Relaxed surfaces of Rb3As4OBr4Cl2F7 (P1)

Miller indices refer to the conventional cell with roughly a = 10.2 Å, b = 9.4 Å, c = 8.5 Å, alpha = 105.3°, beta = 58.2°, gamma = 121.9°. A slab's termination, or an adsorbate's site, needn't be the most stable one. Unless it was free, the lattice is the bulk crystal's, which may come from another functional.

A (010) slab (8 As, 8 Br, 4 Cl, 14 F, 2 O and 6 Rb atoms), relaxed in r2SCAN with the first 16 atoms held:
42
Lattice="8.4975 0 0 -3.2972 8.7694 0 0 0 30.973" pbc="T T F"
F 4.804 6.532 12.546
Br -0.462 5.751 13.047
As 1.741 4.665 13.436
Rb 4.345 0.2 13.639
O 2.47 6.268 13.739
Br 4.337 3.606 14.119
F 3.858 8.326 14.088
As 4.17 6.562 14.183
F 1.3 4.328 15.102
F -0.058 1.787 15.871
Br -1.437 8.099 15.883
Rb -1.375 4.481 16.296
As 8.015 0.325 16.726
Br 5.677 1.374 17.046
F 2.727 6.328 17.209
F 0.195 0.913 18.241
Br 3.961 3.528 7.92
F 2.236 6.118 7.927
Rb 4.099 0.093 8.537
As 1.709 4.627 8.679
Br -0.585 5.87 9.097
F 0.21 0.954 9.359
F 2.371 5.054 10.242
Cl 6.126 0.845 10.901
Rb 5.573 4.154 10.907
As 0.119 1.024 11.091
Cl 2.497 1.462 11.151
F -0.139 2.755 11.173
Cl 5.211 6.05 18.749
Cl 0.336 5.548 18.803
As 2.824 5.67 18.817
Rb 3.146 0.061 19.003
F 2.629 7.209 19.622
F 2.033 2.37 20.412
Br 5.276 1.883 21.271
Rb -1.469 4.864 21.37
As 7.479 0.646 21.518
O -0.192 2.211 21.822
F 1.311 4.199 22.012
Br -1.81 8.209 21.963
As 1.551 2.436 22.1
F 7.128 0.276 23.177

A (1-10) slab (8 As, 8 Br, 4 Cl, 14 F, 2 O and 6 Rb atoms), relaxed in r2SCAN with the first 16 atoms held:
42
Lattice="8.4975 0 0 -2.6569 9.2328 0 0 0 29.2623" pbc="T T F"
F 0.081 2.762 11.821
F 2.147 0.033 12.044
As -0.596 4.363 12.095
Br 5.563 3.55 12.831
F -1.456 7.021 12.791
Rb 4.232 7.077 13.574
F -0.172 4.346 13.789
Cl -2.433 9.107 15.473
As 0.048 9.023 15.627
Rb 7.009 2.598 15.882
Cl 2.447 8.839 16.001
Br 4.223 4.915 16.249
F 1.187 3.7 16.363
F -0.17 7.566 16.57
F 2.614 0.865 16.997
As 1.627 4.956 17.509
Cl 3.532 4.455 7.761
As 5.911 4.498 8.236
Rb 1.794 7.006 8.632
Br 1.699 0.069 8.665
F 4.46 8.247 8.78
Cl -0.224 4.385 8.904
F 5.689 2.955 9.036
F 5.602 5.449 9.667
As 7.652 0.229 9.942
Rb 3.018 2.641 10.518
Br 5.44 0.068 11.11
As -1.111 7.832 11.223
O 5.679 8.345 11.153
Br 1.809 5.571 11.772
Rb 5.626 7.331 18.216
As 4.082 3.35 18.725
O 2.37 3.862 18.713
Br -0.558 4.719 18.687
Br 6.904 1.04 19.124
F 2.518 7.429 19.448
F 4.696 4.771 19.546
As 1.878 9.042 19.719
F 3.745 2.529 20.3
Br -0.438 8.302 20.562
Rb 0.974 2.316 20.782
F 2.407 9.1 21.364

A (1-21) slab (12 As, 12 Br, 6 Cl, 21 F, 3 O and 9 Rb atoms), relaxed in r2SCAN with the first 24 atoms held:
63
Lattice="9.3688 0 0 0.5146 14.4707 0 0 0 28.9663" pbc="T T F"
F 7.297 8.258 12.309
F 3.475 12.919 12.304
Br 8.025 2.071 12.35
F 6.532 4.951 12.807
Cl 1.435 6.752 13.266
Br 5.428 10.833 13.395
As 6.22 3.419 13.614
Rb 4.674 7.382 13.563
As 3.637 12.452 13.989
F 2.26 9.451 14.125
Rb 1.056 3.708 14.317
Rb 7.909 13.288 14.293
O 4.88 13.661 14.417
Br 1.217 0.076 14.543
As 0.726 8.743 14.577
F 7.439 3.714 14.829
As 4.042 0.852 14.974
F 5.804 1.075 15.233
Br 4.463 4.499 15.328
Cl 9.638 10.726 15.914
F 1.341 7.966 16.011
F 3.791 0.444 16.662
F 9.339 5.105 16.658
Br 5.034 8.727 16.704
Br 2.139 10.652 7.501
F 6.47 6.419 7.885
F 9.715 13.065 8.4
Cl 4.23 0.015 8.806
Br 8.438 4.231 8.798
As 9.702 11.427 9.029
Rb 7.347 0.843 9.271
F 5.035 2.739 9.533
As 6.623 5.799 9.501
Rb 1.465 6.47 10.097
O 7.843 6.979 10.064
Rb 4.4 11.484 10.057
As 3.628 1.931 10.205
Br 4.634 7.85 10.163
F 1.499 11.745 10.288
As 7.529 8.647 10.618
F 9.289 8.875 10.815
Br 7.773 12.275 10.801
F 4.505 1.233 11.536
Cl 3.238 3.942 11.555
F 3.467 11.733 17.131
F 8.003 1.765 17.345
Cl 7.794 13.287 17.484
Br 1.972 3.063 17.876
As 3.203 10.225 18.005
Rb 1.549 14.187 17.985
As 9.523 4.792 18.38
As 6.799 1.168 18.465
Rb 4.478 5.658 18.525
Rb 7.47 10.302 18.543
O 1.452 5.984 18.683
Br 7.715 6.832 18.882
F 4.504 10.568 19.123
As 1.159 7.637 19.295
Cl 6.556 3.265 19.447
F 2.939 7.84 19.495
F 8.004 0.734 19.655
Br 1.527 11.245 19.707
F 0.963 7.217 20.961
